Relaxed crystal structures

Sc2Mg2Ag (I4/mmm), relaxed in r2SCAN+rVV10:
{"group": "I4/mmm", "cell": {"a": 3.403, "c": 18.779}, "sites": [["Sc", "4e", 0, 0, 0.4113], ["Mg", "4e", 0, 0, 0.2008], ["Ag", "2a", 0, 0, 0]]}

ScMgB3 (R-3m), relaxed in r2SCAN+rVV10:
{"group": "R-3m", "cell": {"a": 3.136, "c": 38.965}, "sites": [["Sc", "6c", 0, 0, 0.0454], ["Mg", "6c", 0, 0, 0.1322], ["B", "6c", 0, 0, 0.3333], ["B", "6c", 0, 0, 0.4226], ["B", "6c", 0, 0, 0.244]]}

NaSc2Mg2B6 (P-6m2), relaxed in r2SCAN+rVV10:
{"group": "P-6m2", "cell": {"a": 3.147, "c": 16.143}, "sites": [["Sc", "2g", 0, 0, 0.1094], ["Mg", "2g", 0, 0, 0.3182], ["B", "1c", "1/3", "2/3", 0], ["B", "1e", "2/3", "1/3", 0], ["B", "2h", "1/3", "2/3", 0.2153], ["B", "2i", "2/3", "1/3", 0.2152], ["Na", "1d", "1/3", "2/3", 0.5]]}

NaSc2Mg2B6 (P-6m2), relaxed in r2SCAN:
{"group": "P-6m2", "cell": {"a": 3.15, "c": 16.189}, "sites": [["Sc", "2g", 0, 0, 0.1093], ["Mg", "2g", 0, 0, 0.3176], ["B", "1c", "1/3", "2/3", 0], ["B", "1e", "2/3", "1/3", 0], ["B", "2h", "1/3", "2/3", 0.2151], ["B", "2i", "2/3", "1/3", 0.215], ["Na", "1d", "1/3", "2/3", 0.5]]}

CsSc6Mg6B18 (P-62m), relaxed in r2SCAN+rVV10:
{"group": "P-62m", "cell": {"a": 5.417, "c": 17.912}, "sites": [["Cs", "1b", 0, 0, 0.5], ["Sc", "6i", 0.3334, 0, 0.0991], ["Mg", "6i", 0.3355, 0, 0.2882], ["B", "1a", 0, 0, 0], ["B", "2c", "1/3", "2/3", 0], ["B", "3f", 0.6667, 0, 0], ["B", "2e", 0, 0, 0.1947], ["B", "4h", "1/3", "2/3", 0.1944], ["B", "6i", 0.6667, 0, 0.1945]]}

NaScMgB3 (P-3m1), relaxed in r2SCAN+rVV10:
{"group": "P-3m1", "cell": {"a": 3.158, "c": 19.33}, "sites": [["Sc", "2c", 0, 0, 0.0914], ["Mg", "2c", 0, 0, 0.2655], ["B", "2d", "1/3", "2/3", 0], ["B", "2d", "1/3", "2/3", 0.1796], ["B", "2d", "1/3", "2/3", 0.8205], ["Na", "2d", "1/3", "2/3", 0.4176]]}

Na2Sc3Mg3B10 (P3m1), relaxed in r2SCAN+rVV10:
{"group": "P3m1", "cell": {"a": 3.142, "c": 26.313}, "sites": [["Mg", "1a", 0, 0, 0], ["Sc", "1a", 0, 0, 0.1282], ["Sc", "1a", 0, 0, 0.2628], ["Mg", "1a", 0, 0, 0.3947], ["Sc", "1a", 0, 0, 0.5272], ["Mg", "1a", 0, 0, 0.6561], ["B", "1b", "1/3", "2/3", 0.0632], ["B", "1c", "2/3", "1/3", 0.0631], ["B", "1b", "1/3", "2/3", 0.1953], ["B", "1c", "2/3", "1/3", 0.1954], ["B", "1b", "1/3", "2/3", 0.3276], ["B", "1c", "2/3", "1/3", 0.3276], ["B", "1b", "1/3", "2/3", 0.4619], ["B", "1c", "2/3", "1/3", 0.4619], ["B", "1b", "1/3", "2/3", 0.5929], ["B", "1c", "2/3", "1/3", 0.5929], ["Na", "1b", "1/3", "2/3", 0.7676], ["Na", "1c", "2/3", "1/3", 0.8885]]}

KSc9Mg9B30 (P31m), relaxed in r2SCAN+rVV10:
{"group": "P31m", "cell": {"a": 5.408, "c": 24.274}, "sites": [["K", "1a", 0, 0, 0.859], ["Mg", "3c", 0.3339, 0, 0.0023], ["Sc", "3c", 0.3334, 0, 0.1417], ["Sc", "3c", 0.3333, 0, 0.2881], ["Mg", "3c", 0.3333, 0, 0.4314], ["Sc", "3c", 0.3334, 0, 0.5757], ["Mg", "3c", 0.3339, 0, 0.7157], ["B", "1a", 0, 0, 0.0716], ["B", "2b", "1/3", "2/3", 0.0714], ["B", "3c", 0.6668, 0, 0.0715], ["B", "1a", 0, 0, 0.215], ["B", "2b", "1/3", "2/3", 0.215], ["B", "3c", 0.6667, 0, 0.215], ["B", "1a", 0, 0, 0.3586], ["B", "2b", "1/3", "2/3", 0.3586], ["B", "3c", 0.6667, 0, 0.3586], ["B", "1a", 0, 0, 0.5044], ["B", "2b", "1/3", "2/3", 0.5044], ["B", "3c", 0.6667, 0, 0.5044], ["B", "1a", 0, 0, 0.6465], ["B", "2b", "1/3", "2/3", 0.6467], ["B", "3c", 0.6667, 0, 0.6466]]}

KSc9Mg9B30 (P31m), relaxed in LDA:
{"group": "P31m", "cell": {"a": 5.344, "c": 23.744}, "sites": [["K", "1a", 0, 0, 0.8591], ["Mg", "3c", 0.3338, 0, 0.001], ["Sc", "3c", 0.3334, 0, 0.1407], ["Sc", "3c", 0.3333, 0, 0.2876], ["Mg", "3c", 0.3333, 0, 0.4318], ["Sc", "3c", 0.3334, 0, 0.5771], ["Mg", "3c", 0.3338, 0, 0.7176], ["B", "1a", 0, 0, 0.0706], ["B", "2b", "1/3", "2/3", 0.0704], ["B", "3c", 0.6667, 0, 0.0705], ["B", "1a", 0, 0, 0.2143], ["B", "2b", "1/3", "2/3", 0.2143], ["B", "3c", 0.6667, 0, 0.2143], ["B", "1a", 0, 0, 0.3582], ["B", "2b", "1/3", "2/3", 0.3582], ["B", "3c", 0.6667, 0, 0.3582], ["B", "1a", 0, 0, 0.5056], ["B", "2b", "1/3", "2/3", 0.5056], ["B", "3c", 0.6667, 0, 0.5056], ["B", "1a", 0, 0, 0.6478], ["B", "2b", "1/3", "2/3", 0.648], ["B", "3c", 0.6667, 0, 0.648]]}

KSc12Mg12B42 (P-62m), relaxed in r2SCAN+rVV10:
{"group": "P-62m", "cell": {"a": 5.403, "c": 31.283}, "sites": [["K", "1b", 0, 0, 0.5], ["Sc", "6i", 0.3333, 0, 0.0569], ["Mg", "6i", 0.3333, 0, 0.1681], ["Sc", "6i", 0.3334, 0, 0.2801], ["Mg", "6i", 0.3339, 0, 0.3888], ["B", "1a", 0, 0, 0], ["B", "2c", "1/3", "2/3", 0], ["B", "3f", 0.6667, 0, 0], ["B", "2e", 0, 0, 0.1115], ["B", "4h", "1/3", "2/3", 0.1115], ["B", "6i", 0.6667, 0, 0.1115], ["B", "2e", 0, 0, 0.2246], ["B", "4h", "1/3", "2/3", 0.2246], ["B", "6i", 0.6667, 0, 0.2246], ["B", "2e", 0, 0, 0.335], ["B", "4h", "1/3", "2/3", 0.3351], ["B", "6i", 0.6667, 0, 0.3351]]}

KSc12Mg12B42 (P6/mmm), relaxed in r2SCAN+rVV10:
{"group": "P6/mmm", "cell": {"a": 5.403, "c": 31.337}, "sites": [["K", "1b", 0, 0, 0.5], ["Sc", "2e", 0, 0, 0.0568], ["Sc", "4h", "1/3", "2/3", 0.0568], ["Mg", "2e", 0, 0, 0.1678], ["Mg", "4h", "1/3", "2/3", 0.1678], ["Sc", "2e", 0, 0, 0.2796], ["Sc", "4h", "1/3", "2/3", 0.2795], ["Mg", "2e", 0, 0, 0.3866], ["Mg", "4h", "1/3", "2/3", 0.3889], ["B", "6j", 0.3333, 0, 0], ["B", "12n", 0.3333, 0, 0.1113], ["B", "12n", 0.3333, 0, 0.2242], ["B", "12n", 0.3339, 0, 0.3345]]}
